Relaxed surfaces of AlLiCd2Te4 (I-42m)

Miller indices refer to the conventional cell with roughly a = 6.4 Å, c = 12.7 Å. A slab's termination, or an adsorbate's site, needn't be the most stable one. Unless it was free, the lattice is the bulk crystal's, which may come from another functional.

A (110) slab (3 Al, 6 Cd, 3 Li and 12 Te atoms), relaxed in r2SCAN+rVV10 with the first 8 atoms held:
24
Lattice="7.6783 0 0 -2.2768 7.333 0 0 0 25.8427" pbc="T T F"
Te 3.851 2.819 11.744
Cd 3.839 0 11.822
Cd -1.138 3.667 11.822
Te -1.126 6.486 11.9
Al 0 0 14.099
Te 0.154 2.618 14.099
Li 2.701 3.667 14.099
Te 2.947 6.41 14.099
Te -1.256 6.581 6.848
Te 3.799 2.858 7.297
Cd 3.368 0.126 7.841
Cd 6.28 4.079 7.841
Li -2.18 7.262 9.358
Al 2.71 3.66 9.52
Te 0.261 2.694 9.571
Te 2.906 6.285 9.571
Te -1.092 6.46 16.259
Te 3.889 2.791 16.432
Cd -1.07 3.633 16.453
Cd 1.615 7.277 16.453
Al 2.309 3.955 18.108
Li 7.445 0.172 18.321
Te 0.152 2.869 18.869
Te 2.707 6.337 18.869

A (102) slab (5 Al, 10 Cd, 5 Li and 20 Te atoms), relaxed in r2SCAN+rVV10:
40
Lattice="6.4401 0 0 0 17.8543 0 0 0 23.5447" pbc="T T F"
Te 1.503 4.574 6.882
Te 1.671 9.154 7.085
Te 1.382 0.02 7.195
Te 1.712 13.306 7.211
Li 2.893 2.331 7.507
Cd 2.846 6.719 7.835
Al 2.877 11.155 8.002
Cd 2.896 15.739 7.958
Te 4.985 2.165 9.34
Cd 0.275 4.452 9.341
Al 0.094 0.061 9.431
Li 0.157 8.878 9.425
Te 4.9 11.095 9.562
Cd 0.11 13.404 9.57
Te 4.927 6.706 9.667
Te 5.021 15.752 9.696
Cd 3.334 2.221 11.588
Te 1.634 17.788 11.585
Te 1.743 8.681 11.738
Te 1.743 4.527 11.806
Al 3.379 6.604 11.772
Li 3.241 15.531 11.772
Cd 3.334 10.987 11.957
Te 1.634 13.275 11.96
Te 5.021 15.311 13.849
Te 4.927 6.502 13.878
Te 4.9 2.113 13.983
Cd 0.11 17.659 13.975
Li 0.157 4.33 14.12
Al 0.094 13.147 14.114
Cd 0.275 8.757 14.204
Te 4.985 11.043 14.205
Al 2.877 2.054 15.543
Cd 2.896 15.324 15.587
Cd 2.846 6.489 15.71
Li 2.893 10.878 16.037
Te 1.382 13.188 16.349
Te 1.712 17.757 16.334
Te 1.671 4.055 16.459
Te 1.503 8.635 16.663

A (001) slab (3 Al, 6 Cd, 3 Li and 12 Te atoms), relaxed in r2SCAN+rVV10:
24
Lattice="6.4401 0 0 0 6.4401 0 0 0 32.9266" pbc="T T F"
Te 4.699 1.243 8.729
Cd 0 3.22 8.722
Te 1.741 5.197 8.729
Li 3.22 3.22 10.184
Al 0 0 10.268
Te 1.527 1.598 11.708
Te 4.913 4.842 11.708
Cd 3.22 0 13.314
Cd 0 3.22 13.427
Te 4.758 1.647 15.034
Te 1.682 4.793 15.034
Li 0 0 16.463
Al 3.22 3.22 16.463
Te 1.682 1.647 17.893
Te 4.758 4.793 17.893
Cd 0 3.22 19.5
Cd 3.22 0 19.612
Te 4.913 1.598 21.218
Te 1.527 4.842 21.218
Al 0 0 22.659
Li 3.22 3.22 22.743
Te 1.741 1.243 24.197
Cd 0 3.22 24.205
Te 4.699 5.197 24.197

A (101) slab (6 Al, 12 Cd, 6 Li and 24 Te atoms), relaxed in r2SCAN+rVV10 with the first 26 atoms held:
48
Lattice="7.6783 0 0 -2.2768 11.6928 0 0 0 31.5152" pbc="T T F"
Cd 1.138 3.021 11.474
Cd 3.839 8.868 11.474
Te -0.154 5.452 12.085
Te 2.547 11.299 12.085
Li 4.978 4.795 12.902
Li 0 10.641 12.902
Te 1.126 1.314 13.719
Te 3.827 7.16 13.719
Cd 6.116 0.722 14.33
Cd 1.138 6.568 14.33
Te 4.731 3.074 15.039
Te -0.246 8.92 15.039
Al 2.277 2.495 15.758
Al 4.978 8.342 15.758
Te 1.126 4.739 16.477
Te 3.827 10.586 16.477
Cd 6.116 4.269 17.186
Cd 1.138 10.115 17.186
Te 2.123 0.854 17.797
Te 4.824 6.7 17.797
Li 7.254 0.196 18.613
Li 2.277 6.042 18.613
Te 6.104 2.562 19.43
Te 1.126 8.408 19.43
Cd 3.415 1.969 20.041
Cd 6.116 7.816 20.041
Te -0.974 6.107 7.774
Li 2.449 9.618 7.754
Te 3.868 0.41 7.851
Cd 4.463 5.438 9.1
Te -0.199 1.943 9.212
Cd -0.725 11.497 9.226
Te 2.539 7.52 9.356
Al 0.012 6.994 9.949
Al 5.099 1.207 10.007
Te 3.869 3.404 10.845
Te -1.11 9.264 10.807
Te 1.901 4.292 20.67
Te 4.69 10.153 20.722
Al 2.191 9.687 21.493
Al -0.523 3.647 21.582
Te 5.973 5.953 22.176
Te 3.445 0.256 22.297
Cd 0.664 0.261 22.353
Cd 3.168 6.021 22.357
Te 7.104 2.27 23.699
Te 2.339 8.254 23.695
Li -0.158 7.403 23.765

A (110) slab (5 Al, 10 Cd, 5 Li and 20 Te atoms), relaxed in r2SCAN+rVV10 with the first 16 atoms held:
40
Lattice="7.6783 0 0 -2.2768 7.333 0 0 0 34.9504" pbc="T T F"
Al 0 0 14.099
Te 0.154 2.618 14.099
Li 2.701 3.667 14.099
Te 2.947 6.41 14.099
Te -1.126 6.486 16.298
Cd 3.839 0 16.376
Cd -1.138 3.667 16.376
Te 3.851 2.819 16.454
Li 0 0 18.653
Te 0.246 2.744 18.653
Al 2.701 3.667 18.653
Te 2.854 6.284 18.653
Cd 3.839 0 20.93
Te 3.851 2.819 20.851
Cd -1.138 3.667 20.93
Te -1.126 6.486 21.008
Te -1.284 6.601 6.825
Te 3.757 2.889 7.288
Cd 3.331 0.156 7.837
Cd 6.24 4.105 7.837
Li -2.217 7.289 9.323
Al 2.671 3.689 9.513
Te 0.223 2.719 9.569
Te 2.871 6.314 9.569
Te 3.821 2.841 11.733
Cd 3.825 0.018 11.849
Cd 6.519 3.674 11.849
Te -1.15 6.503 11.863
Al 7.675 0.002 23.199
Te 0.126 2.625 23.235
Li 2.688 3.676 23.178
Te 2.932 6.434 23.235
Te -1.107 6.472 25.373
Te 3.859 2.813 25.542
Cd -1.099 3.647 25.59
Cd 1.593 7.301 25.59
Al 2.286 3.972 27.23
Li 7.425 0.187 27.434
Te 0.132 2.881 27.999
Te 2.689 6.353 27.999

A (102) slab (8 Al, 16 Cd, 8 Li and 32 Te atoms), relaxed in r2SCAN+rVV10 with the first 20 atoms held:
64
Lattice="6.4401 0 0 0 17.8543 0 0 0 30.2345" pbc="T T F"
Te 1.665 4.493 11.818
Te 1.555 13.341 11.895
Te 4.775 6.472 13.88
Li 0 4.281 14.002
Cd 0 8.745 14.002
Te 4.885 11.097 14.048
Al 0 13.208 14.002
Te 4.885 15.319 13.956
Cd 0 17.672 14.002
Te 4.775 2.09 14.125
Te 1.555 13.076 16.11
Al 3.22 1.958 16.232
Te 1.665 4.069 16.186
Cd 3.22 6.422 16.232
Li 3.22 10.885 16.232
Cd 3.22 15.349 16.232
Te 1.665 17.702 16.278
Te 1.555 8.695 16.355
Te 4.775 1.826 18.34
Te 4.885 10.674 18.416
Te 1.379 4.574 6.914
Te 1.586 9.145 7.05
Te 1.252 0.029 7.223
Te 1.612 13.338 7.176
Li 2.769 2.336 7.579
Cd 2.746 6.711 7.853
Al 2.764 11.173 7.941
Cd 2.784 15.766 8
Te 4.85 2.16 9.439
Cd 0.166 4.416 9.378
Li 0.04 8.868 9.366
Al 6.419 0.074 9.466
Te 4.805 11.103 9.481
Cd 6.432 13.43 9.518
Te 4.823 6.696 9.697
Te 4.901 15.761 9.747
Te 1.512 17.781 11.614
Cd 3.249 2.164 11.748
Te 1.635 8.695 11.682
Al 3.234 6.593 11.77
Cd 3.187 11.031 11.834
Li 3.154 15.585 11.862
Cd 6.407 4.135 18.4
Li 6.374 17.436 18.372
Al 0.014 8.574 18.464
Cd 0.029 13.003 18.486
Te 4.855 6.472 18.553
Te 4.732 15.24 18.621
Te 1.602 8.471 20.538
Te 1.681 17.26 20.487
Cd 3.212 1.736 20.716
Te 1.585 4.063 20.753
Te 1.63 13.007 20.796
Al 3.199 15.093 20.769
Li 3.261 6.299 20.869
Cd 3.386 10.751 20.856
Cd 6.004 17.255 22.235
Al 5.984 3.994 22.293
Cd 5.966 8.456 22.381
Li 5.989 12.831 22.655
Te 4.472 15.137 23.012
Te 4.832 1.828 23.058
Te 4.806 6.022 23.185
Te 4.599 10.593 23.321
